Relaxed structures: Fm-3m NaBr(100) on I-4 InPS4(100)

6 cells of NaBr(100) on 2 of InPS4(100), with [001] along [010]; the film is strained by +2.5% and −4.3% in the plane and +0.7% along its normal. The learned potential PET-MAD placed the film on the substrate, for up to three pairs of terminations. DFT then relaxed up to 6 Å on each side of the interface, with the rest of the substrate held and the rest of the film rigid, and the same atoms of each slab alone.

The interface (42 Br, 14 In, 42 Na, 14 P and 56 S atoms), relaxed in r2SCAN+rVV10:
168
Lattice="5.6373 0 0 0 18.1162 0 0 0 53.76" pbc="T T F"
S 3.793 7.943 6.762
S 3.793 17.001 6.762
S 1.341 5.667 6.916
S 1.341 14.725 6.916
P 2.586 6.724 7.919
P 2.586 15.782 7.919
In 5.181 8.206 8.764
In 5.181 17.264 8.764
S 4.073 5.721 9.075
S 4.073 14.779 9.075
S 1.815 7.907 9.474
S 1.815 16.965 9.474
S 1.068 3.353 9.577
S 1.068 12.412 9.577
S 4.233 1.204 9.836
S 4.233 10.263 9.836
P 5.627 2.244 10.917
In 2.818 4.534 10.92
P 5.627 11.303 10.917
In 2.818 13.592 10.92
S 1.331 1.145 11.992
S 1.331 10.203 11.992
S 4.546 3.345 12.273
S 4.546 12.403 12.273
S 3.909 7.874 12.394
S 3.909 16.932 12.394
S 1.47 5.713 12.652
S 1.47 14.771 12.652
In 0 0 13.743
P 2.819 6.794 13.743
In 0 9.058 13.743
P 2.819 15.852 13.743
S 4.167 5.713 14.833
S 4.167 14.771 14.833
S 1.728 7.874 15.091
S 1.728 16.932 15.091
S 1.091 3.345 15.213
S 1.091 12.403 15.213
S 4.289 1.184 15.471
S 4.289 10.242 15.471
P 0 2.264 16.561
In 2.819 4.529 16.561
P 0 11.323 16.561
In 2.819 13.587 16.561
S 1.349 1.184 17.652
S 1.349 10.242 17.652
S 4.546 3.345 17.91
S 4.546 12.403 17.91
S 3.909 7.874 18.031
S 3.909 16.932 18.031
S 1.47 5.713 18.289
S 1.47 14.771 18.289
In 0 0 19.38
P 2.819 6.794 19.38
In 0 9.058 19.38
P 2.819 15.852 19.38
S 4.167 5.713 20.471
S 4.167 14.771 20.471
S 1.738 7.898 20.729
S 1.718 16.935 20.731
S 1.053 3.446 20.862
S 4.274 1.252 21.02
S 1.117 12.494 20.96
S 4.349 10.253 21.162
P 5.631 2.269 22.177
In 2.824 4.533 22.225
P 0.059 11.323 22.275
In 2.893 13.634 22.291
S 1.353 1.189 23.23
S 1.457 10.254 23.322
S 3.897 17.032 23.298
S 4.537 3.318 23.562
S 4.601 12.399 23.643
S 3.879 7.882 23.696
S 1.559 5.731 24.063
S 1.737 14.804 24.227
In 0.496 8.226 24.447
In 0.363 17.26 24.458
P 3.194 16.121 25.015
P 3.089 6.654 25.218
S 4.338 5.522 26.145
S 4.665 15.444 26.143
S 2.124 17.442 26.147
S 1.925 7.922 26.414
Br 3.747 1.043 29.035
Br 0.898 4.065 29.02
Br 0.833 10.116 29.028
Na 3.713 4.148 29.098
Br 3.673 13.088 29.091
Na 0.889 7.048 29.208
Na 3.71 16.11 29.155
Na 0.923 1.051 29.286
Br 3.716 7.169 29.318
Na 3.654 10.121 29.265
Na 0.856 13.112 29.261
Br 0.887 16.101 29.261
Na 3.718 1.044 32.071
Na 0.89 4.079 32.065
Br 3.708 4.051 32.09
Na 0.865 10.084 32.085
Na 3.69 13.141 32.096
Br 3.703 16.149 32.136
Br 0.899 1.059 32.151
Br 0.884 7.084 32.156
Na 3.703 7.085 32.184
Br 3.684 10.129 32.159
Br 0.871 13.098 32.154
Na 0.884 16.131 32.159
Na 0.882 1.047 35.096
Br 3.701 1.047 35.096
Br 0.882 4.066 35.096
Na 3.701 4.066 35.096
Na 0.882 7.085 35.096
Br 3.701 7.085 35.096
Br 0.882 10.105 35.096
Na 3.701 10.105 35.096
Na 0.882 13.124 35.096
Br 3.701 13.124 35.096
Br 0.882 16.143 35.096
Na 3.701 16.143 35.096
Br 0.882 1.047 38.06
Na 3.701 1.047 38.06
Na 0.882 4.066 38.06
Br 3.701 4.066 38.06
Br 0.882 7.085 38.06
Na 3.701 7.085 38.06
Na 0.882 10.105 38.06
Br 3.701 10.105 38.06
Br 0.882 13.124 38.06
Na 3.701 13.124 38.06
Na 0.882 16.143 38.06
Br 3.701 16.143 38.06
Na 0.882 1.047 41.025
Br 3.701 1.047 41.025
Br 0.882 4.066 41.025
Na 3.701 4.066 41.025
Na 0.882 7.085 41.025
Br 3.701 7.085 41.025
Br 0.882 10.105 41.025
Na 3.701 10.105 41.025
Na 0.882 13.124 41.025
Br 3.701 13.124 41.025
Br 0.882 16.143 41.025
Na 3.701 16.143 41.025
Br 0.889 1.044 43.972
Na 3.711 1.052 44.009
Na 0.892 4.072 44.009
Br 3.708 4.064 43.972
Br 0.889 7.083 43.972
Na 3.711 7.091 44.009
Na 0.892 10.11 44.009
Br 3.708 10.102 43.972
Br 0.889 13.122 43.972
Na 3.711 13.13 44.009
Na 0.892 16.149 44.009
Br 3.708 16.141 43.972
Na 0.887 1.046 46.88
Na 3.706 4.066 46.88
Na 0.887 7.085 46.88
Na 3.706 10.104 46.88
Na 0.887 13.124 46.88
Na 3.706 16.143 46.88
Br 3.706 1.043 47.021
Br 0.888 4.062 47.021
Br 3.706 7.082 47.021
Br 0.888 10.101 47.021
Br 3.706 13.121 47.021
Br 0.888 16.14 47.021

The strained slab of Fm-3m NaBr(100) alone (42 Br and 42 Na atoms), relaxed in r2SCAN+rVV10:
84
Lattice="5.6373 0 0 0 18.1162 0 0 0 32" pbc="T T F"
Br 3.697 1.041 7.043
Br 0.885 4.062 7.043
Br 3.702 7.078 7.047
Br 0.884 10.099 7.045
Br 3.704 13.118 7.048
Br 0.883 16.142 7.041
Na 0.872 1.055 7.189
Na 3.703 4.059 7.185
Na 0.883 7.091 7.188
Na 3.702 10.095 7.186
Na 0.886 13.124 7.183
Na 3.701 16.136 7.186
Na 3.698 1.043 10.043
Na 0.883 4.067 10.043
Na 3.695 7.08 10.043
Na 0.878 10.108 10.044
Na 3.7 13.12 10.045
Na 0.882 16.144 10.04
Br 0.878 1.043 10.087
Br 3.7 4.065 10.086
Br 0.877 7.086 10.089
Br 3.697 10.098 10.086
Br 0.881 13.122 10.085
Br 3.7 16.14 10.088
Na 0.88 1.044 13.034
Br 3.699 1.044 13.034
Br 0.88 4.063 13.034
Na 3.699 4.063 13.034
Na 0.88 7.082 13.034
Br 3.699 7.082 13.034
Br 0.88 10.102 13.034
Na 3.699 10.102 13.034
Na 0.88 13.121 13.034
Br 3.699 13.121 13.034
Br 0.88 16.141 13.034
Na 3.699 16.141 13.034
Br 0.88 1.044 15.998
Na 3.699 1.044 15.998
Na 0.88 4.063 15.998
Br 3.699 4.063 15.998
Br 0.88 7.082 15.998
Na 3.699 7.082 15.998
Na 0.88 10.102 15.998
Br 3.699 10.102 15.998
Br 0.88 13.121 15.998
Na 3.699 13.121 15.998
Na 0.88 16.141 15.998
Br 3.699 16.141 15.998
Na 0.88 1.044 18.963
Br 3.699 1.044 18.963
Br 0.88 4.063 18.963
Na 3.699 4.063 18.963
Na 0.88 7.082 18.963
Br 3.699 7.082 18.963
Br 0.88 10.102 18.963
Na 3.699 10.102 18.963
Na 0.88 13.121 18.963
Br 3.699 13.121 18.963
Br 0.88 16.141 18.963
Na 3.699 16.141 18.963
Br 0.887 1.042 21.91
Na 3.709 1.049 21.947
Na 0.89 4.069 21.947
Br 3.706 4.061 21.91
Br 0.887 7.08 21.91
Na 3.709 7.088 21.947
Na 0.89 10.107 21.947
Br 3.706 10.1 21.91
Br 0.887 13.119 21.91
Na 3.709 13.127 21.947
Na 0.89 16.146 21.947
Br 3.706 16.138 21.91
Na 0.885 1.044 24.818
Na 3.704 4.063 24.818
Na 0.885 7.082 24.818
Na 3.704 10.102 24.818
Na 0.885 13.121 24.818
Na 3.704 16.14 24.818
Br 3.704 1.04 24.959
Br 0.886 4.06 24.959
Br 3.704 7.079 24.959
Br 0.886 10.098 24.959
Br 3.704 13.118 24.959
Br 0.886 16.137 24.959
